Relaxed structures from a DFT study of an O vacancy holding one H in amorphous In-Ga oxide (In:Ga = 1:5)

They can include metastable forms and reference structures, such as a clean host or a free molecule. Learned potentials proposed many of the starting structures, and made any amorphous part.

A periodic cell (Ga60HIn12O107, charge +1), relaxed in r2SCAN:
180
Lattice="13.0556 0 0 0 13.0556 0 0 0 13.0556" pbc="T T T"
Ga 9.863 9.951 0.024
O 0.05 7.005 0.072
O 9.441 11.721 0.229
O 11.503 5.062 0.285
In 7.819 7.765 0.277
Ga 0.287 4.758 0.577
O 0.189 2.86 0.717
Ga 11.335 6.94 0.753
In 1.986 7.636 0.777
Ga 4.477 9.257 0.801
O 4.493 0.598 0.923
O 5.712 3.277 0.947
O 9.491 6.598 0.878
O 11.185 8.866 0.871
Ga 4.061 2.365 1.036
O 2.1 5.47 0.956
O 7.085 5.743 1.001
Ga 5.428 5.08 1.212
O 3.864 10.928 1.339
O 9.092 3.664 1.406
O 8.456 9.458 1.357
O 6.582 12.167 1.368
O 12.521 11.28 1.514
O 10.197 0.676 1.698
Ga 1.907 10.991 1.681
Ga 8.567 5.363 1.942
O 1.18 9.255 2.013
O 3.769 8.124 2.056
Ga 12.349 9.548 2.095
Ga 4.893 12.302 2.106
In 8.537 12.016 2.159
O 0.061 0.674 2.278
O 3.01 3.071 2.325
Ga 11.593 12.649 2.508
Ga 0.117 2.52 2.594
O 0.477 4.453 2.636
O 11.833 6.8 2.561
Ga 2.572 4.906 2.686
O 4.482 5.54 2.715
O 6.668 7.733 2.796
In 9.393 2.225 2.896
Ga 7.861 9.062 3.073
O 10.323 11.362 3.15
Ga 4.953 7.305 3.238
O 2.061 11.871 3.264
O 11.414 2.808 3.46
O 8.195 0.66 3.578
O 9.169 5.824 3.611
O 7.642 10.789 3.649
O 1.484 6.765 3.675
Ga 10.464 7.151 3.723
Ga 12.998 5.791 3.846
O 7.624 3.636 3.863
O 9.501 8.675 3.931
O 12.243 9.368 3.943
O 4.786 11.942 3.896
Ga 0.921 0.159 3.962
O 1.294 1.99 4.097
O 4.772 1.983 4.224
Ga 3.058 2.578 4.315
O 12.213 12.767 4.428
O 2.74 4.446 4.52
In 1.137 8.62 4.478
Ga 10.577 10.113 4.495
Ga 6.195 11.028 4.725
Ga 6.143 2.956 4.798
Ga 3.209 11.523 4.88
Ga 8.584 4.755 4.981
O 11.574 6.423 5.009
O 4.272 7.127 5.025
O 5.812 9.307 4.961
O 2.816 9.666 5.083
Ga 11.712 3.425 5.154
Ga 8.007 0.436 5.36
O 0.11 4.472 5.439
Ga 3.817 5.447 5.592
O 1.95 12.724 5.578
O 9.918 3.691 5.659
O 5.449 4.528 5.699
Ga 4.335 8.826 5.832
O 6.924 12.157 6.001
Ga 11.313 12.738 6.002
O 7.343 2.068 6.05
O 10.667 11.003 6.112
O 9.681 0.599 6.154
O 2.725 2.629 6.394
O 8.001 5.716 6.42
O 11.716 2.165 6.508
O 0.356 8.182 6.47
O 10.268 8.53 6.51
O 4.259 11.439 6.535
Ga 1.465 3.983 6.593
Ga 11.759 7.399 6.567
Ga 9.841 2.299 6.908
O 2.602 5.41 7.051
Ga 6.449 5.122 7.15
Ga 1.35 12.346 7.236
O 12.647 12.89 7.326
O 5.104 1.171 7.378
Ga 5.666 12.487 7.359
In 8.928 7.267 7.699
O 4.547 8.919 7.655
O 10.96 6.367 7.837
Ga 10.43 10.053 7.751
Ga 12.852 1.7 7.885
Ga 3.448 1.792 7.85
Ga 6.925 1.956 7.899
H 7.119 7.769 7.855
O 1.897 10.753 7.877
O 0.679 3.299 8.222
O 6.289 3.624 8.23
Ga 3.741 10.524 8.273
O 1.839 0.752 8.385
O 8.881 2.525 8.424
O 5.447 6.013 8.383
In 0.847 9.013 8.365
O 7.302 0.24 8.462
O 11.941 9.553 8.714
O 10.174 11.78 8.71
Ga 2.356 6.046 8.797
Ga 5.573 7.873 8.834
O 2.448 7.849 8.869
O 9.295 9.048 8.886
O 5.123 11.643 8.907
O 11.57 1.425 9.158
O 0.617 5.787 9.437
O 8.961 5.853 9.417
O 4.002 2.529 9.465
Ga 4.997 4.254 9.469
Ga 8.623 12.552 9.465
Ga 10.842 5.879 9.579
Ga 11.381 12.736 9.763
O 3.355 4.976 9.909
O 6.488 9.197 9.872
Ga 0.237 3.977 10.01
O 11.412 4.185 10.006
O 3.336 10.173 10.13
Ga 1.303 0.571 10.225
In 10.06 2.568 10.172
Ga 8.277 9.417 10.328
Ga 5.994 10.934 10.334
O 0.043 12.267 10.308
O 4.528 7.569 10.368
Ga 11.782 8.969 10.488
O 7.832 11.268 10.478
O 0.587 8.69 10.604
O 9.735 0.412 10.687
Ga 7.789 5.312 10.696
Ga 2.864 8.433 10.711
O 11.512 7.118 10.79
O 0.539 2.151 10.862
O 6.259 4.242 10.851
O 2.908 0.213 11.002
Ga 4.022 1.681 11.111
Ga 0.385 6.754 11.203
O 7.207 6.841 11.443
O 5.759 1.324 11.559
O 8.777 3.968 11.617
O 11.239 10.33 11.581
O 0.726 4.719 11.728
O 2.222 6.936 11.676
Ga 5.438 7.123 11.838
O 9.001 8.846 11.867
In 3.305 11.341 11.889
O 5.383 11.606 11.917
In 2.885 4.899 11.976
O 10.737 2.404 12.238
Ga 12.559 1.878 12.425
O 3.404 2.873 12.39
In 6.991 2.867 12.372
In 12.737 11.465 12.423
O 11.797 0.219 12.497
O 3.084 9.171 12.584
Ga 6.288 0.009 12.816
Ga 9.85 0.433 12.773
O 4.596 5.815 12.795
O 7.986 1.051 12.869
Ga 10.136 3.974 12.966
O 5.87 8.555 12.965
O 1.623 11.627 13.025

A periodic cell (Ga60HIn12O107, charge +1), relaxed in HSE06:
180
Lattice="13.0556 0 0 0 13.0556 0 0 0 13.0556" pbc="T T T"
Ga 9.878 9.934 0.047
O 0.055 7.007 0.066
In 7.844 7.751 0.242
O 11.531 5.046 0.283
O 9.436 11.701 0.254
Ga 0.302 4.731 0.577
O 0.19 2.839 0.721
O 9.506 6.547 0.804
Ga 11.349 6.919 0.76
In 1.981 7.633 0.76
Ga 4.486 9.238 0.78
O 4.539 0.589 0.936
O 5.739 3.278 0.909
O 2.1 5.463 0.95
O 11.18 8.836 0.907
Ga 4.096 2.354 1.016
O 7.085 5.793 1.054
Ga 5.45 5.075 1.187
O 9.12 3.676 1.422
O 8.473 9.395 1.361
O 3.901 10.901 1.356
O 6.599 12.153 1.357
O 12.439 11.281 1.5
O 10.188 0.675 1.688
Ga 1.979 10.958 1.676
Ga 8.586 5.374 1.935
O 3.755 8.095 2.012
O 1.181 9.266 1.951
Ga 12.372 9.552 2.083
Ga 4.924 12.28 2.112
In 8.534 12.03 2.172
O 0.043 0.665 2.281
O 3.047 3.036 2.312
Ga 11.576 12.649 2.517
Ga 0.117 2.509 2.599
O 0.501 4.444 2.636
Ga 2.597 4.845 2.647
O 11.816 6.754 2.569
O 4.48 5.518 2.679
O 6.617 7.775 2.85
In 9.412 2.226 2.88
Ga 7.863 9.052 3.077
Ga 4.919 7.277 3.212
O 10.293 11.402 3.201
O 2.065 11.853 3.253
O 11.417 2.803 3.467
O 8.205 0.689 3.573
O 9.156 5.86 3.605
O 7.619 10.784 3.622
O 1.454 6.81 3.73
Ga 10.477 7.16 3.74
Ga 13.012 5.79 3.844
Ga 0.922 0.14 3.944
O 7.6 3.667 3.868
O 9.515 8.688 3.938
O 12.257 9.384 3.933
O 4.792 11.916 3.897
O 1.316 1.967 4.07
O 4.777 1.993 4.26
Ga 3.061 2.57 4.326
O 12.214 12.774 4.432
O 2.747 4.443 4.491
Ga 10.59 10.124 4.5
In 1.112 8.628 4.554
Ga 6.208 11.024 4.738
Ga 6.139 2.985 4.807
Ga 3.211 11.514 4.879
Ga 8.561 4.79 4.965
O 11.59 6.436 5.018
O 4.258 7.13 5.005
O 5.868 9.325 5.082
O 2.826 9.658 5.077
Ga 11.686 3.441 5.157
Ga 8.004 0.454 5.351
O 0.107 4.453 5.431
O 9.886 3.706 5.626
Ga 3.794 5.454 5.576
O 1.943 12.706 5.56
O 5.433 4.555 5.704
Ga 4.345 8.819 5.831
O 6.916 12.186 5.99
Ga 11.308 12.741 5.999
O 9.677 0.606 6.144
O 7.351 2.083 6.054
O 10.698 10.998 6.129
O 2.718 2.633 6.396
O 7.996 5.724 6.425
O 11.658 2.217 6.533
O 0.333 8.206 6.513
O 10.266 8.533 6.529
O 4.242 11.458 6.543
Ga 1.451 3.974 6.602
Ga 11.747 7.402 6.582
Ga 9.781 2.324 6.879
O 2.588 5.403 7.043
Ga 6.441 5.141 7.149
Ga 1.358 12.372 7.229
O 12.663 12.947 7.299
O 5.106 1.17 7.395
Ga 5.661 12.488 7.357
In 8.92 7.28 7.705
O 4.512 8.91 7.66
O 10.949 6.37 7.843
H 7.118 7.783 7.829
Ga 10.44 10.054 7.769
Ga 12.786 1.723 7.885
Ga 3.448 1.793 7.851
Ga 6.912 1.959 7.897
O 1.879 10.761 7.855
O 0.672 3.275 8.223
O 6.273 3.629 8.207
Ga 3.726 10.53 8.259
O 1.89 0.726 8.396
O 8.877 2.529 8.43
O 5.473 6.028 8.403
In 0.847 9.036 8.39
O 7.304 0.248 8.459
O 11.937 9.544 8.748
O 10.188 11.786 8.735
Ga 2.354 6.04 8.795
Ga 5.563 7.89 8.837
O 2.424 7.838 8.873
O 9.27 9.068 8.87
O 5.128 11.622 8.896
O 11.564 1.42 9.192
O 0.629 5.762 9.449
O 8.966 5.868 9.426
O 4 2.538 9.463
Ga 5.006 4.257 9.465
Ga 8.625 12.558 9.456
Ga 10.843 5.882 9.58
Ga 11.372 12.744 9.815
O 3.371 4.987 9.906
O 6.49 9.198 9.882
Ga 0.232 3.967 10.019
O 11.41 4.186 9.997
O 3.29 10.18 10.107
Ga 1.302 0.575 10.213
In 10.06 2.573 10.169
Ga 8.28 9.432 10.324
Ga 5.997 10.938 10.33
O 0.043 12.277 10.321
O 4.525 7.593 10.372
Ga 11.807 8.966 10.52
O 7.828 11.275 10.465
O 0.605 8.677 10.608
O 9.716 0.418 10.694
Ga 7.798 5.304 10.692
Ga 2.853 8.433 10.704
O 6.285 4.217 10.825
O 11.532 7.114 10.783
O 0.535 2.149 10.863
O 2.892 0.224 11.022
Ga 4.016 1.683 11.101
Ga 0.394 6.741 11.206
O 7.203 6.819 11.448
O 5.746 1.311 11.553
O 8.774 3.965 11.625
O 11.282 10.311 11.632
O 0.744 4.708 11.732
O 2.23 6.934 11.686
Ga 5.439 7.123 11.83
O 9.01 8.865 11.859
In 3.286 11.336 11.854
O 5.361 11.602 11.904
In 2.892 4.899 11.967
O 10.737 2.424 12.226
In 6.992 2.84 12.333
Ga 12.542 1.885 12.419
O 3.422 2.876 12.386
O 11.772 0.225 12.461
In 12.745 11.494 12.455
O 3.096 9.183 12.566
Ga 6.266 0.002 12.819
Ga 9.826 0.409 12.772
O 4.617 5.788 12.765
O 7.972 1.04 12.854
Ga 10.14 3.988 12.965
O 5.882 8.53 12.968
O 1.635 11.611 13.04

A periodic cell (Ga60HIn12O107, charge +1), relaxed in r2SCAN:
180
Lattice="13.0556 0 0 0 13.0556 0 0 0 13.0556" pbc="T T T"
In 7.822 7.766 0.149
O 9.352 11.771 0.244
O 11.627 5.139 0.266
O 11.375 9.177 0.349
Ga 11.362 7.089 0.46
Ga 0.346 4.653 0.636
O 9.565 6.622 0.585
Ga 4.467 9.224 0.71
O 0.096 2.787 0.82
O 4.558 0.597 0.969
O 5.805 3.288 0.958
O 2.118 5.498 0.983
O 7.183 5.783 0.955
In 1.959 7.642 0.993
Ga 4.158 2.367 1.105
Ga 5.54 5.095 1.138
O 3.826 10.905 1.187
O 9.281 3.707 1.312
O 8.567 9.349 1.299
O 6.581 12.074 1.376
O 12.601 11.204 1.632
O 10.259 0.684 1.727
Ga 1.599 11.05 1.743
Ga 8.747 5.402 1.765
O 3.787 8.16 2.023
O 1.14 9.235 2.126
Ga 12.249 9.361 2.078
Ga 4.863 12.193 2.066
In 8.53 12.124 2.194
O 0.108 0.64 2.339
O 11.739 7.465 2.266
O 3.085 3.104 2.359
O 4.576 5.584 2.604
Ga 11.63 12.625 2.561
Ga 0.133 2.498 2.691
O 0.496 4.45 2.704
Ga 2.747 4.934 2.688
O 6.668 7.849 2.662
In 9.457 2.273 2.865
Ga 7.923 9.081 3.024
Ga 5.008 7.348 3.144
O 10.311 11.375 3.118
O 2.098 11.903 3.263
O 9.28 5.868 3.459
O 8.202 0.694 3.583
O 11.475 2.757 3.571
O 1.513 6.825 3.607
Ga 10.561 7.206 3.634
O 7.676 10.79 3.619
O 7.841 3.53 3.658
O 9.517 8.682 3.925
O 4.805 11.837 3.858
Ga 0.952 0.171 4.029
O 12.241 9.467 3.984
O 1.372 2.007 4.139
Ga 0.269 5.626 4.132
O 4.816 1.996 4.262
Ga 3.116 2.663 4.394
In 1.127 8.688 4.457
Ga 10.566 10.138 4.468
O 12.22 12.767 4.478
Ga 6.314 2.909 4.603
O 2.922 4.563 4.557
Ga 6.249 11.013 4.726
Ga 8.508 4.838 4.818
O 11.747 6.439 4.836
O 4.282 7.208 4.837
Ga 3.236 11.533 4.886
O 5.954 9.317 5.143
O 2.841 9.689 5.081
Ga 11.655 3.462 5.245
O 5.982 4.642 5.179
Ga 8.054 0.431 5.362
Ga 4.269 5.46 5.538
O 9.855 3.793 5.577
O 0.162 4.386 5.576
O 1.975 12.736 5.595
Ga 4.362 8.815 5.777
O 7.456 2.123 6.018
O 6.932 12.191 5.983
Ga 11.279 12.715 6.035
O 10.563 11.004 6.095
O 9.71 0.659 6.156
O 8.053 5.778 6.299
O 0.347 8.222 6.432
O 2.746 2.724 6.518
Ga 11.775 7.382 6.503
O 10.241 8.422 6.472
O 4.255 11.534 6.542
O 11.549 2.4 6.748
Ga 9.635 2.429 6.834
Ga 1.385 3.9 6.89
Ga 6.313 5.415 6.98
H 3.046 5.571 7.164
O 5.13 1.276 7.302
Ga 1.357 12.406 7.258
Ga 5.688 12.577 7.344
O 12.664 12.993 7.274
O 2.091 5.517 7.452
O 4.454 8.972 7.628
In 8.944 7.088 7.692
Ga 10.282 10.003 7.674
Ga 6.877 2.119 7.837
O 11.101 6.279 7.788
Ga 3.457 1.726 7.893
O 1.864 10.786 7.895
Ga 12.608 1.678 8.04
O 6.112 3.84 8.061
O 6.697 6.835 8.178
Ga 3.715 10.614 8.244
In 0.758 9.081 8.341
O 7.273 0.361 8.397
O 8.78 2.635 8.432
O 0.616 3.155 8.442
O 1.986 0.642 8.471
O 11.788 9.449 8.619
O 8.992 9.03 8.653
O 10.099 11.756 8.68
Ga 5.532 8.062 8.816
O 2.327 7.914 8.902
O 5.07 11.765 8.892
Ga 2.173 6.122 9.27
O 11.497 1.211 9.363
O 9.151 5.81 9.416
Ga 8.576 12.613 9.387
Ga 4.99 3.978 9.537
O 4.064 2.347 9.551
Ga 11.055 5.841 9.559
O 0.344 5.755 9.653
O 3.439 4.882 9.881
O 6.38 9.287 9.896
Ga 11.286 12.462 10.018
In 10.018 2.483 10.174
Ga 0.197 3.848 10.24
O 11.388 4.112 10.171
O 4.518 7.435 10.226
Ga 8.196 9.506 10.207
O 3.454 10.192 10.171
Ga 1.301 0.451 10.268
Ga 5.903 11.039 10.331
O 0.083 12.142 10.31
Ga 11.612 9.066 10.432
O 7.753 11.33 10.383
Ga 7.882 5.282 10.591
O 0.421 8.857 10.627
Ga 2.936 8.454 10.675
O 9.577 0.395 10.751
O 6.367 4.155 10.763
O 11.399 7.214 10.851
O 0.538 2.003 10.973
O 2.882 0.156 11.146
Ga 4.046 1.56 11.238
Ga 0.309 6.996 11.198
O 11.057 10.685 11.17
O 2.186 6.782 11.256
O 7.237 6.793 11.352
O 5.823 1.302 11.596
O 8.838 3.94 11.586
Ga 5.469 7.075 11.712
O 8.971 8.944 11.727
O 0.876 4.486 11.865
O 5.367 11.642 11.949
In 2.931 4.847 12.003
In 3.285 11.305 11.998
O 10.771 2.322 12.27
In 7.076 2.856 12.377
In 12.635 11.235 12.443
O 11.764 0.068 12.495
Ga 12.567 1.72 12.519
O 3.497 2.841 12.454
O 3.023 8.951 12.554
O 4.653 5.787 12.719
Ga 9.833 0.464 12.798
O 5.849 8.524 12.838
Ga 6.312 0.007 12.881
Ga 10.296 3.995 12.852
O 7.989 1.077 13.039
Ga 9.733 10.036 13.007
O 1.517 11.462 13.008
O 0.147 7.14 13.051

A periodic cell (Ga60HIn12O107, charge +1), relaxed in HSE06:
180
Lattice="13.0556 0 0 0 13.0556 0 0 0 13.0556" pbc="T T T"
In 7.821 7.752 0.159
O 11.64 5.139 0.277
O 9.383 11.756 0.263
O 11.33 9.117 0.424
Ga 11.359 7.074 0.512
Ga 0.355 4.65 0.632
O 9.559 6.593 0.608
Ga 4.46 9.242 0.703
O 0.101 2.797 0.842
O 5.805 3.311 0.947
In 1.951 7.662 0.894
O 4.569 0.619 0.996
O 2.088 5.522 0.988
O 7.161 5.808 1.013
Ga 4.163 2.387 1.106
Ga 5.52 5.113 1.15
O 3.846 10.924 1.163
O 9.306 3.705 1.311
O 8.551 9.332 1.302
O 6.59 12.107 1.383
O 12.594 11.19 1.624
O 10.266 0.675 1.727
Ga 1.575 11.021 1.744
Ga 8.725 5.371 1.783
O 3.737 8.186 1.998
O 1.124 9.2 2.109
Ga 12.242 9.331 2.092
Ga 4.868 12.197 2.068
In 8.536 12.107 2.203
O 11.734 7.406 2.322
O 0.084 0.654 2.36
O 3.12 3.143 2.369
O 4.53 5.63 2.591
Ga 11.629 12.608 2.565
Ga 0.13 2.509 2.729
O 0.546 4.447 2.737
Ga 2.706 4.962 2.718
O 6.609 7.917 2.676
In 9.511 2.255 2.867
Ga 7.922 9.077 3.029
Ga 4.958 7.392 3.114
O 10.317 11.354 3.124
O 2.081 11.874 3.256
O 9.15 5.878 3.493
O 8.251 0.649 3.601
O 11.48 2.82 3.615
O 7.916 3.408 3.594
Ga 10.495 7.148 3.641
O 7.667 10.783 3.614
O 1.529 6.786 3.681
O 9.521 8.674 3.923
O 4.793 11.802 3.853
Ga 0.953 0.16 4.022
O 12.261 9.459 3.987
O 1.417 1.986 4.114
Ga 0.24 5.627 4.144
O 4.837 1.937 4.248
Ga 3.156 2.648 4.365
Ga 6.37 2.812 4.483
In 1.137 8.664 4.452
Ga 10.581 10.119 4.472
O 12.218 12.753 4.474
O 3.045 4.543 4.589
Ga 6.249 11.009 4.727
Ga 8.271 4.84 4.82
O 11.687 6.37 4.842
O 4.314 7.206 4.837
O 6.18 4.611 4.878
Ga 3.226 11.51 4.889
O 2.847 9.66 5.082
O 5.969 9.335 5.212
Ga 11.557 3.599 5.278
Ga 8.079 0.404 5.375
Ga 4.514 5.417 5.368
O 9.741 3.869 5.587
O 0.161 4.395 5.59
O 1.953 12.699 5.583
Ga 4.376 8.807 5.796
O 7.461 2.098 6.011
O 6.925 12.189 5.982
Ga 11.275 12.71 6.025
O 10.579 10.992 6.1
O 9.724 0.669 6.173
O 7.935 5.828 6.344
O 0.328 8.165 6.409
O 2.759 2.683 6.509
Ga 11.743 7.354 6.49
O 10.232 8.414 6.48
O 4.233 11.544 6.553
Ga 9.568 2.468 6.807
O 11.472 2.514 6.763
Ga 1.421 3.884 6.853
Ga 6.221 5.507 7.093
O 12.666 0.008 7.24
H 3.197 5.431 7.168
O 5.138 1.263 7.337
Ga 1.342 12.416 7.255
Ga 5.686 12.565 7.345
O 2.258 5.441 7.429
O 4.448 8.983 7.645
In 8.909 7.094 7.694
Ga 10.3 9.987 7.681
Ga 6.872 2.113 7.829
O 11.066 6.264 7.774
Ga 3.46 1.713 7.9
O 1.834 10.775 7.861
Ga 12.548 1.74 7.991
O 6.098 3.831 8.071
Ga 3.69 10.626 8.247
O 6.681 6.856 8.32
In 0.777 9.041 8.286
O 7.285 0.353 8.397
O 8.762 2.627 8.44
O 0.636 3.14 8.403
O 2.026 0.6 8.48
O 11.82 9.45 8.608
O 8.993 9.035 8.653
O 10.124 11.75 8.694
O 2.341 7.885 8.867
Ga 5.518 8.117 8.869
O 5.077 11.745 8.889
Ga 2.235 6.103 9.242
O 11.493 1.248 9.345
O 9.123 5.83 9.426
Ga 8.6 12.622 9.376
Ga 11.005 5.842 9.54
O 4.033 2.348 9.569
Ga 5.007 3.942 9.564
O 0.428 5.715 9.607
O 3.502 4.911 9.911
O 6.39 9.326 9.934
Ga 11.294 12.507 9.996
O 11.398 4.127 10.129
In 10.021 2.505 10.165
Ga 0.205 3.857 10.205
Ga 8.211 9.515 10.213
O 3.371 10.219 10.155
Ga 1.298 0.481 10.254
O 4.492 7.504 10.264
Ga 5.943 11.085 10.333
O 0.065 12.189 10.32
Ga 11.694 9.065 10.42
O 7.785 11.345 10.38
Ga 7.865 5.293 10.604
O 0.49 8.803 10.57
O 9.615 0.393 10.743
Ga 2.866 8.478 10.658
O 6.384 4.133 10.774
O 11.443 7.207 10.78
O 0.532 2.029 10.962
O 2.851 0.177 11.181
Ga 0.317 6.939 11.167
O 11.119 10.636 11.215
Ga 4.022 1.572 11.26
O 2.191 6.785 11.272
O 7.207 6.773 11.398
O 5.797 1.329 11.625
O 8.84 3.955 11.588
Ga 5.441 7.096 11.733
O 8.956 8.944 11.74
O 0.866 4.502 11.852
O 5.358 11.677 11.933
In 2.922 4.859 12.008
In 3.28 11.316 11.982
O 10.78 2.357 12.246
In 7.081 2.86 12.383
O 11.768 0.114 12.516
Ga 12.564 1.768 12.515
O 3.479 2.859 12.468
O 3.022 8.973 12.537
In 12.638 11.309 12.456
O 4.639 5.788 12.726
Ga 9.834 0.453 12.798
Ga 6.298 0.027 12.891
Ga 10.294 4.016 12.854
O 5.845 8.518 12.869
O 7.995 1.075 12.993
O 0.122 7.162 13.016
Ga 9.736 10.011 13.025
O 1.519 11.426 13.009
